Relaxed structures from a DFT study of the reaction Si-O + HF → Si-F + H-O of one molecule with one Si-O bond in amorphous silicon oxycarbide with 9% C and no H (modelled as Si42C10O64)

They can include metastable forms, forms that only their symmetry keeps from distorting, and reference structures, such as a clean host or a free molecule. Many lattices were held, and may come from another functional. Learned potentials proposed many of the starting structures, and made any amorphous part.

A cell of the film after the reaction (10 C, 1 F, 1 H, 64 O and 42 Si atoms), relaxed in r2SCAN+rVV10:
118
Lattice="12.1767 0.158 0.2167 0.1586 11.6059 -0.4266 0.2166 -0.4225 12.1184" pbc="T T T"
Si 2.338 4.042 0.136
O 7.204 9.442 0.166
Si 4.447 6.024 0.269
C 4.856 7.852 0.527
C 3.689 2.81 0.572
Si 3.062 8.597 0.632
Si 5.422 3.319 0.943
Si 11.89 4.857 0.852
O 3.426 0.154 1.034
O 6.395 1.999 1.064
O 10.729 5.951 1.05
C 1.646 7.439 1.095
O 0.401 10.024 1.148
C 11.344 3.083 1.17
Si 9.395 2.984 1.318
C 8.305 4.597 1.414
Si 7.698 9.903 1.613
O 7.546 11.471 1.614
C 1.256 4.54 1.682
Si 3.116 1.554 1.793
O 3.774 5.749 1.812
O 3.071 9.648 1.868
Si 0.518 8.633 1.962
Si 9.521 5.736 2.059
O 9.23 9.703 2.087
O 1.545 1.748 2.172
Si 7.261 1.41 2.337
Si 2.199 6.05 2.265
Si 5.696 7.79 2.307
O 11.243 8.13 2.322
Si 0.484 2.969 2.382
O 8.724 2.105 2.539
O 5.694 3.918 2.461
O 8.896 7.136 2.502
O 6.345 6.355 2.617
O 6.848 8.909 2.562
Si 6.977 4.86 2.742
Si 9.78 8.432 2.884
O 5.175 10.875 2.942
O 3.898 1.604 3.212
Si 3.995 9.781 3.172
O 10.183 4.959 3.343
O 4.577 8.276 3.406
O 0.952 8.869 3.513
O 6.463 1.491 3.762
O 2.006 6.531 3.834
Si 5.046 0.773 4.003
O 12.175 3.054 4.149
O 7.699 4.617 4.191
O 3.102 10.37 4.35
O 9.764 8.496 4.498
Si 1.134 7.701 4.628
Si 9.262 4.655 4.66
O 9.799 3.248 5.268
O 11.899 7.166 5.255
Si 3.458 11.427 5.53
O 4.685 0.584 5.585
Si 11.376 2.886 5.55
O 9.529 5.965 5.581
Si 10.321 7.399 5.557
O 2.138 0.936 5.98
O 1.741 8.421 5.959
O 11.712 1.469 6.289
O 11.812 3.961 6.68
O 3.36 10.454 6.838
Si 0.837 0.839 6.949
O 0.816 10.857 6.905
O 10.062 8.013 7.021
Si 1.927 9.655 7.021
Si 11.087 4.307 8.091
O 11.194 5.901 8.119
O 1.259 1.78 8.212
O 9.543 3.793 8.211
Si 10.294 7.181 8.371
O 1.876 9.021 8.502
F 10.454 10.187 8.677
O 2.301 4.314 8.815
O 6.982 3.288 9.129
O 8.904 6.763 9.078
Si 1.288 3.064 9.241
O 4.921 4.895 9.15
O 3.357 6.941 9.205
O 11.933 3.756 9.341
O 11.251 8.096 9.338
Si 8.586 3.174 9.374
Si 3.399 5.313 9.531
O 9.006 1.618 9.569
Si 2.36 8.134 9.743
H 11.959 7.647 9.871
O 4.599 2.47 9.984
Si 5.666 3.713 9.988
O 6.774 7.836 10.192
Si 10.473 9.676 10.21
O 1.16 7.163 10.365
Si 8.333 7.415 10.455
O 3.586 0.148 10.598
O 11.356 1.341 10.733
O 8.805 4.04 10.73
O 9.37 8.604 10.776
O 9.722 11.049 10.771
Si 9.766 0.984 10.857
C 1.767 2.449 10.94
Si 3.518 1.729 10.953
O 11.908 9.72 11.001
O 5.304 9.855 11.068
C 2.647 9.215 11.252
Si 3.881 10.582 11.282
O 0.462 4.966 11.361
C 3.154 5.2 11.361
Si 6.099 8.521 11.508
Si 1.563 6.149 11.6
Si 0.297 1.475 11.663
O 8.229 6.335 11.677
Si 0.945 10.015 11.731
C 6.038 4.292 11.792
Si 7.895 4.743 11.894
O 0.893 0.021 12.107
O 9.152 1.775 12.116

A cell of the film with the gas or its products, at a minimum along the reaction's path (10 C, 1 F, 1 H, 64 O and 42 Si atoms), relaxed in r2SCAN+rVV10:
118
Lattice="11.4653 -0.0098 0.0348 -0.0104 11.7536 -0.1837 0.0364 -0.1831 11.8966" pbc="T T T"
Si 11.215 8.867 -0.082
Si 0.753 6.245 -0.045
O 0.983 7.845 0.068
Si 8.11 8.596 0.13
O 3.328 0.595 0.255
Si 2.52 3.943 0.288
Si 5.304 9.475 0.258
O 0.127 10.333 0.414
O 9.218 5.408 0.53
Si 5.548 3.943 0.568
O 1.09 3.357 0.797
Si 8.681 3.937 0.945
C 9.753 8.252 0.978
O 3.89 9.229 1.07
C 6.897 9.497 1.223
Si 9.931 6.457 1.548
C 3.858 3.935 1.556
C 7.842 1.141 1.662
C 0.216 5.849 1.681
Si 3.106 0.2 1.825
C 6.992 4.068 1.765
O 4.073 6.783 1.89
Si 0.331 10.881 1.908
O 11.141 0.59 2.027
Si 0.127 3.942 2.001
Si 7.463 11.162 2.006
C 9.903 3.218 2.116
O 1.919 10.967 2.116
O 9.05 10.812 2.227
O 4.516 11.41 2.182
Si 9.751 1.35 2.369
Si 3.706 8.291 2.385
O 6.76 6.859 2.468
Si 9.602 9.307 2.537
O 2.802 1.554 2.606
Si 6.924 2.462 2.719
Si 3.85 5.406 2.719
Si 6.833 8.45 2.736
O 2.105 8.11 2.819
Si 3.864 2.69 3.004
O 9.296 6.192 3.031
O 11.114 9.78 2.997
Si 6.696 5.365 3.107
Si 1.188 6.722 3.109
O 5.386 2.121 3.156
O 0.804 3.542 3.442
O 8.351 8.717 3.436
C 5.188 8.948 3.524
Si 5.13 10.787 3.54
O 6.691 11.279 3.474
O 5.174 5.029 3.56
Si 9.394 3.125 3.938
C 2.453 5.684 3.94
O 9.845 1.54 4.045
O 7.767 2.889 4.06
O 11.457 6.767 4.288
O 3.222 3.166 4.447
Si 10.038 5.997 4.477
Si 1.856 4.07 4.562
O 7.374 5.418 4.584
O 4.162 11.268 4.746
O 9.987 4.375 4.792
O 4.543 6.975 5.152
Si 5.437 8.278 5.227
Si 3.015 6.612 5.441
O 9.286 6.724 5.696
O 6.909 7.783 5.678
O 2.062 7.928 5.747
Si 7.701 6.381 5.838
O 1.115 4.177 6.021
Si 4.116 10.681 6.26
O 4.955 9.303 6.355
O 3.245 5.768 6.806
O 2.624 10.331 6.782
Si 1.968 8.865 7.1
O 7.438 5.59 7.205
O 5.01 -0.036 7.267
Si 0.926 4.498 7.615
O 0.469 9.141 7.67
O 2.94 8.026 8.118
O 10.847 4.571 8.161
O 1.294 5.992 8.226
Si 2.879 6.397 8.301
O 1.889 3.43 8.39
O 10.263 7.291 8.506
Si 5.808 0.004 8.646
O 9.502 10.039 8.616
O 6.668 1.372 8.694
Si 10.673 8.857 8.71
O 4.534 2.841 8.786
Si 7.419 5.329 8.794
O 6.88 10.576 8.759
O 6.902 3.871 9.206
O 3.626 5.245 9.208
Si 10.396 5.801 9.186
Si 3.241 3.659 9.26
O 6.379 6.414 9.403
Si 5.983 2.602 9.5
O 8.857 5.445 9.505
Si 8.266 10.508 9.626
O 4.574 0.147 9.712
O 11.11 8.917 10.248
F 2.901 7.209 10.288
O 11.272 5.775 10.599
O 8.292 0.149 10.735
O 8.269 9.271 10.666
O 3 3.102 10.778
H 2.941 6.442 10.892
Si 6.113 6.6 10.983
O 5.294 7.998 11.15
Si 4.757 0.453 11.293
C 5.892 2.047 11.352
O 8.606 2.75 11.538
O 5.459 10.779 11.517
O 5.534 5.168 11.561
Si 7.707 1.377 11.709
O 2.248 5.334 11.695
O 7.523 6.957 11.69

A cell of the film with the gas or its products, at a minimum along the reaction's path (10 C, 1 F, 1 H, 64 O and 42 Si atoms), relaxed in r2SCAN+rVV10:
118
Lattice="11.4653 -0.0098 0.0348 -0.0104 11.7536 -0.1837 0.0364 -0.1831 11.8966" pbc="T T T"
Si 8.136 8.597 0.158
O 3.322 0.595 0.321
Si 2.487 3.889 0.297
Si 5.349 9.525 0.311
O 0.239 10.303 0.412
O 9.251 5.416 0.522
Si 5.534 3.973 0.574
O 1.085 3.301 0.868
Si 8.695 3.957 0.943
C 9.81 8.269 0.951
O 3.925 9.267 1.099
C 6.939 9.517 1.264
Si 9.983 6.471 1.523
C 3.843 3.961 1.563
C 7.857 1.16 1.676
C 0.278 5.884 1.654
C 6.997 4.098 1.754
Si 3.118 0.222 1.893
O 4.089 6.81 1.919
Si 0.362 10.878 1.906
O 11.143 0.578 2.006
Si 0.144 3.972 2.032
Si 7.495 11.183 2.038
C 9.916 3.244 2.126
O 1.935 10.991 2.189
O 4.539 11.447 2.228
O 9.078 10.823 2.257
Si 9.777 1.373 2.372
Si 3.728 8.322 2.406
O 6.755 6.886 2.482
Si 9.636 9.312 2.531
O 2.813 1.582 2.663
Si 6.935 2.49 2.722
Si 3.846 5.437 2.748
O 2.121 8.142 2.818
Si 6.86 8.474 2.768
Si 3.877 2.727 3.027
O 9.32 6.197 3
O 11.144 9.78 2.994
Si 6.696 5.388 3.106
Si 1.203 6.755 3.12
O 5.399 2.154 3.167
O 8.396 8.707 3.443
O 0.794 3.596 3.501
C 5.219 8.993 3.549
O 6.724 11.316 3.507
O 5.181 5.017 3.554
Si 5.163 10.824 3.578
Si 9.404 3.154 3.942
O 9.865 1.57 4.048
C 2.458 5.73 3.995
O 7.777 2.927 4.062
O 11.446 6.803 4.274
O 3.236 3.212 4.471
Si 10.028 6.033 4.467
Si 1.875 4.121 4.597
O 7.37 5.466 4.583
O 9.982 4.411 4.803
O 4.182 11.294 4.776
O 4.516 6.992 5.035
Si 5.397 8.297 5.241
Si 3.009 6.71 5.503
O 9.267 6.769 5.682
O 6.862 7.816 5.736
O 1.994 7.992 5.716
Si 7.685 6.421 5.845
O 1.222 4.269 6.098
Si 3.992 10.666 6.261
O 4.756 9.237 6.375
O 2.442 10.421 6.659
O 3.385 6.136 6.989
Si 1.702 8.994 7
O 7.418 5.612 7.203
O 4.886 -0.118 7.345
O 0.155 9.261 7.438
Si 0.951 4.495 7.696
O 10.852 4.622 8.147
O 2.42 8.251 8.22
O 1.794 3.287 8.418
O 1.393 5.901 8.409
Si 2.834 6.669 8.446
O 10.212 7.302 8.557
O 9.36 10.049 8.602
Si 5.71 -0.061 8.703
O 6.622 1.286 8.713
Si 10.556 8.903 8.667
O 4.447 2.594 8.789
Si 7.366 5.306 8.781
O 6.763 10.506 8.835
O 6.752 3.857 9.119
O 3.627 4.935 9.21
Si 10.345 5.798 9.209
Si 3.14 3.36 9.297
O 6.368 6.414 9.425
Si 5.935 2.534 9.485
O 8.811 5.366 9.487
Si 8.176 10.503 9.657
O 4.508 0.099 9.796
F 3.589 7.088 9.806
H 4.165 5.22 9.971
O 11.103 9.034 10.179
O 11.214 5.761 10.611
O 8.238 0.153 10.743
O 8.254 9.27 10.695
O 2.938 2.895 10.84
Si 6.127 6.65 11.007
O 5.371 8.073 11.187
Si 4.742 0.468 11.354
C 5.875 2.066 11.361
O 8.597 2.76 11.54
O 5.492 5.199 11.531
O 2.221 5.207 11.576
O 5.512 10.842 11.602
Si 7.691 1.391 11.724
O 7.545 6.952 11.719
Si 11.314 8.696 11.732
Si 0.854 6.045 11.779
O 1.088 7.65 11.767

A cell of the film after the reaction (10 C, 1 F, 1 H, 64 O and 42 Si atoms), relaxed in r2SCAN+rVV10:
118
Lattice="11.4653 -0.0098 0.0348 -0.0104 11.7536 -0.1837 0.0364 -0.1831 11.8966" pbc="T T T"
O 1.053 7.836 -0.117
Si 8.135 8.595 0.154
O 3.322 0.594 0.317
Si 2.485 3.886 0.298
Si 5.346 9.523 0.306
O 0.231 10.306 0.412
O 9.251 5.416 0.522
Si 5.532 3.971 0.574
O 1.083 3.297 0.869
Si 8.695 3.956 0.943
C 9.808 8.266 0.951
O 3.924 9.262 1.096
C 6.937 9.515 1.259
Si 9.984 6.469 1.524
C 3.841 3.958 1.564
C 7.857 1.159 1.675
C 0.278 5.882 1.656
C 6.996 4.096 1.753
Si 3.117 0.219 1.888
O 4.087 6.806 1.919
Si 0.359 10.877 1.907
O 11.143 0.579 2.009
Si 0.143 3.971 2.032
Si 7.495 11.181 2.033
C 9.915 3.244 2.126
O 9.077 10.82 2.249
O 1.934 10.988 2.184
O 4.538 11.443 2.222
Si 9.776 1.373 2.373
Si 3.728 8.319 2.405
O 6.755 6.884 2.479
Si 9.634 9.31 2.528
O 2.812 1.578 2.661
Si 6.934 2.488 2.721
Si 3.845 5.434 2.749
O 2.122 8.14 2.822
Si 6.859 8.472 2.764
Si 3.875 2.724 3.026
O 9.321 6.197 3.001
O 11.142 9.778 2.993
Si 6.696 5.386 3.105
Si 1.205 6.753 3.124
O 5.397 2.15 3.165
O 8.394 8.706 3.439
O 0.793 3.595 3.501
C 5.218 8.99 3.547
O 6.724 11.312 3.502
O 5.182 5.013 3.554
Si 5.163 10.822 3.573
Si 9.402 3.154 3.942
O 9.862 1.569 4.048
C 2.461 5.728 4
O 7.774 2.927 4.061
O 11.447 6.8 4.277
O 3.234 3.207 4.47
Si 10.028 6.031 4.468
Si 1.874 4.12 4.597
O 7.369 5.466 4.582
O 9.98 4.409 4.805
O 4.185 11.296 4.771
O 4.521 6.987 5.037
Si 5.398 8.296 5.239
Si 3.016 6.706 5.512
O 9.267 6.768 5.682
O 6.865 7.818 5.733
O 2 7.989 5.721
Si 7.684 6.421 5.844
O 1.219 4.269 6.097
Si 3.998 10.668 6.257
O 4.758 9.237 6.372
O 2.447 10.424 6.655
O 3.395 6.137 7
Si 1.716 8.995 7.003
O 7.415 5.614 7.202
O 4.895 -0.117 7.339
O 0.17 9.259 7.447
Si 0.949 4.501 7.695
O 10.851 4.626 8.149
O 2.45 8.259 8.218
O 1.797 3.297 8.419
O 1.39 5.912 8.4
Si 2.835 6.67 8.457
O 10.212 7.306 8.552
O 9.371 10.053 8.604
Si 5.716 -0.058 8.699
O 6.625 1.29 8.711
Si 10.563 8.904 8.668
O 4.45 2.603 8.786
Si 7.364 5.309 8.781
O 6.771 10.51 8.832
O 6.758 3.858 9.123
O 3.631 4.944 9.216
Si 10.344 5.804 9.208
Si 3.143 3.368 9.297
O 6.359 6.413 9.422
Si 5.936 2.537 9.485
O 8.809 5.377 9.487
Si 8.182 10.504 9.656
O 4.512 0.103 9.789
F 3.529 7.083 9.853
H 4.142 5.229 9.995
O 11.107 9.026 10.181
O 11.215 5.77 10.611
O 8.241 0.153 10.744
O 8.257 9.269 10.691
O 2.94 2.898 10.838
Si 6.124 6.649 11.005
O 5.368 8.073 11.179
Si 4.742 0.468 11.35
C 5.875 2.066 11.36
O 8.598 2.76 11.54
O 5.488 5.198 11.531
O 2.217 5.203 11.578
O 5.508 10.839 11.596
Si 7.692 1.391 11.723
O 7.542 6.95 11.715
Si 11.313 8.695 11.736
Si 0.855 6.047 11.781

A cell of the film with the gas or its products, at a minimum along the reaction's path (10 C, 1 F, 1 H, 64 O and 42 Si atoms), relaxed in r2SCAN+rVV10:
118
Lattice="11.4653 -0.0098 0.0348 -0.0104 11.7536 -0.1837 0.0364 -0.1831 11.8966" pbc="T T T"
Si 11.229 8.824 -0.06
Si 0.838 6.233 -0.02
O 1.046 7.846 0.027
Si 8.093 8.566 0.152
O 3.318 0.579 0.324
Si 5.274 9.434 0.293
Si 2.519 3.923 0.373
O 0.154 10.308 0.438
Si 5.542 3.907 0.637
O 9.223 5.392 0.569
O 1.097 3.305 0.869
Si 8.68 3.923 0.991
C 9.76 8.222 0.993
O 3.882 9.197 1.143
C 6.881 9.466 1.252
C 3.864 3.895 1.637
Si 9.954 6.433 1.58
C 7.846 1.119 1.712
C 0.24 5.851 1.713
C 6.995 4.042 1.824
Si 3.108 0.175 1.89
O 11.131 0.553 2.047
Si 0.135 3.929 2.041
O 4.088 6.747 1.979
Si 0.331 10.855 1.955
Si 7.458 11.135 2.044
C 9.907 3.209 2.16
O 9.046 10.77 2.24
O 1.914 10.941 2.167
O 4.517 11.379 2.243
Si 9.756 1.343 2.398
O 6.763 6.824 2.524
Si 3.72 8.256 2.457
Si 9.596 9.27 2.554
O 2.809 1.516 2.692
Si 6.934 2.436 2.779
Si 3.862 5.365 2.795
Si 6.832 8.419 2.77
O 2.121 8.083 2.905
O 11.112 9.738 3.014
Si 3.877 2.653 3.075
O 9.321 6.179 3.07
O 5.4 2.084 3.227
Si 6.703 5.333 3.171
Si 1.201 6.691 3.167
O 0.803 3.524 3.487
O 8.353 8.685 3.462
O 6.696 11.25 3.52
O 5.187 4.982 3.635
C 5.207 8.922 3.58
Si 5.135 10.754 3.599
Si 9.408 3.106 3.983
C 2.457 5.646 4.018
O 9.867 1.521 4.075
O 7.784 2.862 4.117
O 0.01 6.755 4.314
O 3.227 3.129 4.515
Si 10.051 5.981 4.521
Si 1.855 4.021 4.616
O 7.393 5.397 4.643
O 9.999 4.358 4.838
O 4.146 11.195 4.81
O 4.565 6.945 5.161
Si 5.459 8.247 5.279
Si 3.055 6.57 5.501
O 9.304 6.707 5.744
O 6.924 7.754 5.748
Si 7.723 6.354 5.902
O 2.129 7.874 5.916
O 1.109 4.068 6.074
Si 4.114 10.623 6.332
O 4.947 9.239 6.427
O 3.362 5.736 6.871
O 2.65 10.268 6.927
O 4.998 -0.067 7.309
O 7.476 5.569 7.276
Si 1.961 8.824 7.255
Si 0.872 4.425 7.647
O 0.441 9.141 7.722
O 1.232 5.973 8.072
O 10.812 4.516 8.238
Si 2.803 6.336 8.279
O 2.811 7.96 8.4
O 1.888 3.464 8.487
O 10.275 7.272 8.552
O 9.452 10.007 8.635
Si 5.777 0.018 8.696
O 6.601 1.403 8.723
Si 10.636 8.849 8.748
O 6.849 10.592 8.806
O 4.554 3.043 8.883
Si 7.44 5.314 8.87
Si 10.406 5.785 9.244
O 6.99 3.839 9.295
Si 3.205 3.743 9.399
O 3.434 5.384 9.418
O 6.343 6.361 9.451
Si 5.978 2.637 9.572
O 8.865 5.483 9.598
Si 8.241 10.501 9.664
O 4.538 0.173 9.756
O 11.07 8.934 10.289
F 11.335 0.202 10.645
O 11.337 5.767 10.62
O 8.24 9.25 10.693
O 8.249 0.13 10.783
O 3.005 3.071 10.866
Si 6.059 6.559 11.03
H 0.07 11.326 11.091
O 5.213 7.948 11.187
Si 4.738 0.437 11.344
C 5.883 2.028 11.413
O 5.409 10.736 11.54
O 8.598 2.733 11.59
O 5.524 5.115 11.612
O 7.472 6.939 11.73
Si 7.7 1.362 11.758
O 2.283 5.289 11.793

A cell of the film with the gas or its products, at a minimum along the reaction's path (10 C, 1 F, 1 H, 64 O and 42 Si atoms), relaxed in r2SCAN+rVV10:
118
Lattice="11.4653 -0.0098 0.0348 -0.0104 11.7536 -0.1837 0.0364 -0.1831 11.8966" pbc="T T T"
Si 0.8 6.315 -0.029
O 0.88 7.915 0.065
Si 8.061 8.57 0.126
O 3.292 0.528 0.339
Si 5.279 9.462 0.305
Si 2.523 4.015 0.356
O 0.757 10.289 0.415
O 9.238 5.379 0.54
Si 5.543 3.924 0.634
O 1.117 3.344 0.834
Si 8.693 3.911 0.96
C 9.731 8.23 0.952
O 3.878 9.267 1.162
C 6.893 9.496 1.262
C 3.873 3.952 1.62
Si 9.942 6.442 1.554
C 7.851 1.11 1.69
C 0.227 5.863 1.702
C 7.014 4.049 1.813
Si 3.167 0.217 1.942
O 11.144 0.466 1.907
Si 0.146 3.948 2.01
O 4.111 6.801 1.97
Si 0.466 10.863 2.004
C 9.939 3.17 2.101
Si 7.476 11.149 2.076
Si 9.779 1.288 2.336
O 4.59 11.438 2.25
O 9.058 10.818 2.376
O 1.994 11.038 2.407
Si 3.722 8.299 2.46
Si 9.592 9.284 2.497
O 6.759 6.835 2.551
O 2.856 1.596 2.655
Si 6.964 2.441 2.765
Si 3.875 5.414 2.772
Si 6.848 8.429 2.771
O 2.12 8.111 2.887
O 11.164 9.692 2.876
O 9.301 6.16 3.043
Si 3.913 2.728 3.071
Si 1.191 6.715 3.139
O 5.425 2.133 3.229
Si 6.716 5.337 3.169
O 8.383 8.673 3.441
O 0.825 3.534 3.453
O 5.19 4.996 3.617
C 5.222 8.952 3.582
Si 5.167 10.781 3.614
O 6.723 11.276 3.557
Si 9.465 3.071 3.927
O 9.948 1.485 4.005
C 2.459 5.677 3.985
O 7.846 2.827 4.092
O 11.462 6.759 4.323
O 3.243 3.171 4.512
Si 10.048 5.968 4.488
Si 1.861 4.051 4.589
O 7.387 5.372 4.652
O 10.027 4.338 4.781
O 4.155 11.225 4.8
O 4.578 6.96 5.142
Si 5.469 8.264 5.276
Si 3.06 6.597 5.464
O 9.306 6.672 5.729
O 6.934 7.756 5.735
O 2.14 7.91 5.843
Si 7.721 6.346 5.898
O 1.105 4.096 6.042
Si 4.107 10.643 6.318
O 4.943 9.26 6.419
O 3.344 5.779 6.847
O 2.627 10.301 6.878
Si 1.926 8.856 7.174
O 4.963 -0.038 7.31
O 7.459 5.588 7.285
O 0.378 9.155 7.549
Si 0.856 4.464 7.612
O 1.202 6.017 8.023
O 10.796 4.543 8.21
Si 2.768 6.39 8.244
O 2.758 8.013 8.346
O 1.874 3.512 8.464
O 10.246 7.303 8.567
Si 5.759 0.04 8.688
O 6.569 1.433 8.721
Si 10.679 8.868 8.704
O 9.475 10.013 8.711
O 6.84 10.616 8.75
O 4.535 3.09 8.874
Si 7.428 5.339 8.881
Si 10.399 5.806 9.235
O 6.97 3.866 9.311
Si 3.19 3.808 9.377
O 3.404 5.449 9.391
O 6.344 6.394 9.47
Si 5.951 2.666 9.573
O 8.861 5.493 9.597
Si 8.191 10.458 9.672
O 4.519 0.182 9.758
O 11.402 8.949 10.132
O 11.345 5.767 10.59
O 8.017 9.128 10.582
O 8.191 0.104 10.77
O 2.989 3.152 10.849
Si 6.043 6.574 11.049
O 5.194 7.96 11.224
Si 4.719 0.44 11.347
C 5.854 2.039 11.416
O 5.418 10.754 11.533
O 8.581 2.71 11.565
O 5.505 5.117 11.595
Si 7.668 1.346 11.745
Si 11.148 8.834 11.729
F 10.078 10.226 11.671
H 0.703 10.848 11.683
O 2.27 5.386 11.801
O 7.434 6.92 11.801

A cell of the film after the reaction (10 C, 1 F, 1 H, 64 O and 42 Si atoms), relaxed in r2SCAN+rVV10:
118
Lattice="11.4653 -0.0098 0.0348 -0.0104 11.7536 -0.1837 0.0364 -0.1831 11.8966" pbc="T T T"
Si 0.791 6.277 -0.073
F 10.176 10.46 -0.101
O 0.895 7.874 -0.038
Si 8.08 8.591 0.139
O 3.3 0.567 0.349
Si 2.529 3.999 0.338
Si 5.274 9.477 0.298
O 9.233 5.395 0.529
O 0.859 10.104 0.549
Si 5.553 3.937 0.619
H 1.708 9.61 0.609
O 1.124 3.336 0.825
Si 8.699 3.923 0.946
C 9.747 8.246 0.972
O 3.839 9.276 1.136
C 6.884 9.508 1.258
Si 9.943 6.453 1.545
C 3.882 3.962 1.601
C 7.849 1.121 1.671
C 0.226 5.864 1.675
C 7.021 4.059 1.801
Si 3.156 0.262 1.949
O 11.142 0.457 1.875
Si 0.151 3.947 1.992
O 4.112 6.816 1.951
Si 0.458 10.871 2.017
C 9.945 3.171 2.082
Si 7.464 11.165 2.069
O 4.57 11.447 2.246
Si 9.785 1.283 2.312
O 9.04 10.835 2.378
O 1.989 11.08 2.423
O 6.757 6.849 2.536
Si 3.721 8.307 2.454
Si 9.594 9.308 2.522
O 2.857 1.633 2.672
Si 3.876 5.426 2.748
Si 6.972 2.451 2.75
O 2.105 8.124 2.844
Si 6.845 8.441 2.766
O 9.299 6.161 3.031
O 11.137 9.749 2.954
Si 3.929 2.756 3.07
Si 1.185 6.717 3.111
O 5.434 2.146 3.221
Si 6.719 5.347 3.152
O 0.831 3.544 3.439
O 8.37 8.688 3.444
O 6.707 11.292 3.548
O 5.19 5.01 3.596
C 5.21 8.963 3.569
Si 5.153 10.795 3.609
Si 9.475 3.07 3.907
O 9.958 1.485 3.982
C 2.46 5.694 3.961
O 7.855 2.831 4.078
O 11.461 6.761 4.298
O 3.26 3.205 4.51
Si 10.047 5.968 4.474
Si 1.866 4.066 4.573
O 7.385 5.379 4.636
O 10.031 4.339 4.765
O 4.147 11.232 4.802
O 4.576 6.965 5.13
Si 5.464 8.271 5.263
Si 3.056 6.605 5.449
O 9.306 6.675 5.714
O 6.933 7.767 5.71
O 2.137 7.917 5.831
Si 7.719 6.356 5.879
O 1.107 4.108 6.023
Si 4.102 10.645 6.318
O 4.941 9.262 6.409
O 3.336 5.779 6.827
O 2.624 10.299 6.878
Si 1.922 8.854 7.17
O 4.963 -0.042 7.312
O 7.444 5.605 7.267
O 0.376 9.149 7.548
Si 0.849 4.463 7.594
O 1.198 6.012 8.015
O 10.783 4.544 8.17
Si 2.765 6.381 8.23
O 2.757 8.005 8.336
O 1.862 3.507 8.448
O 10.24 7.301 8.553
Si 5.755 0.041 8.691
O 6.571 1.431 8.713
Si 10.664 8.87 8.694
O 9.461 10.021 8.67
O 4.525 3.074 8.848
O 6.831 10.614 8.767
Si 7.416 5.349 8.86
Si 10.387 5.797 9.208
O 6.945 3.878 9.282
Si 3.183 3.793 9.357
O 3.405 5.435 9.37
O 6.345 6.415 9.458
Si 5.943 2.668 9.553
O 8.849 5.486 9.572
Si 8.205 10.48 9.656
O 4.515 0.193 9.758
O 11.344 8.965 10.133
O 11.33 5.716 10.561
O 8.095 9.177 10.612
O 8.213 0.125 10.752
O 2.997 3.136 10.831
Si 6.055 6.592 11.039
O 5.195 7.973 11.221
Si 4.715 0.462 11.346
C 5.858 2.054 11.399
O 8.581 2.729 11.547
O 5.407 10.768 11.531
O 5.521 5.137 11.589
Si 7.675 1.362 11.726
Si 11.163 8.857 11.733
O 2.268 5.363 11.773
O 7.45 6.949 11.779
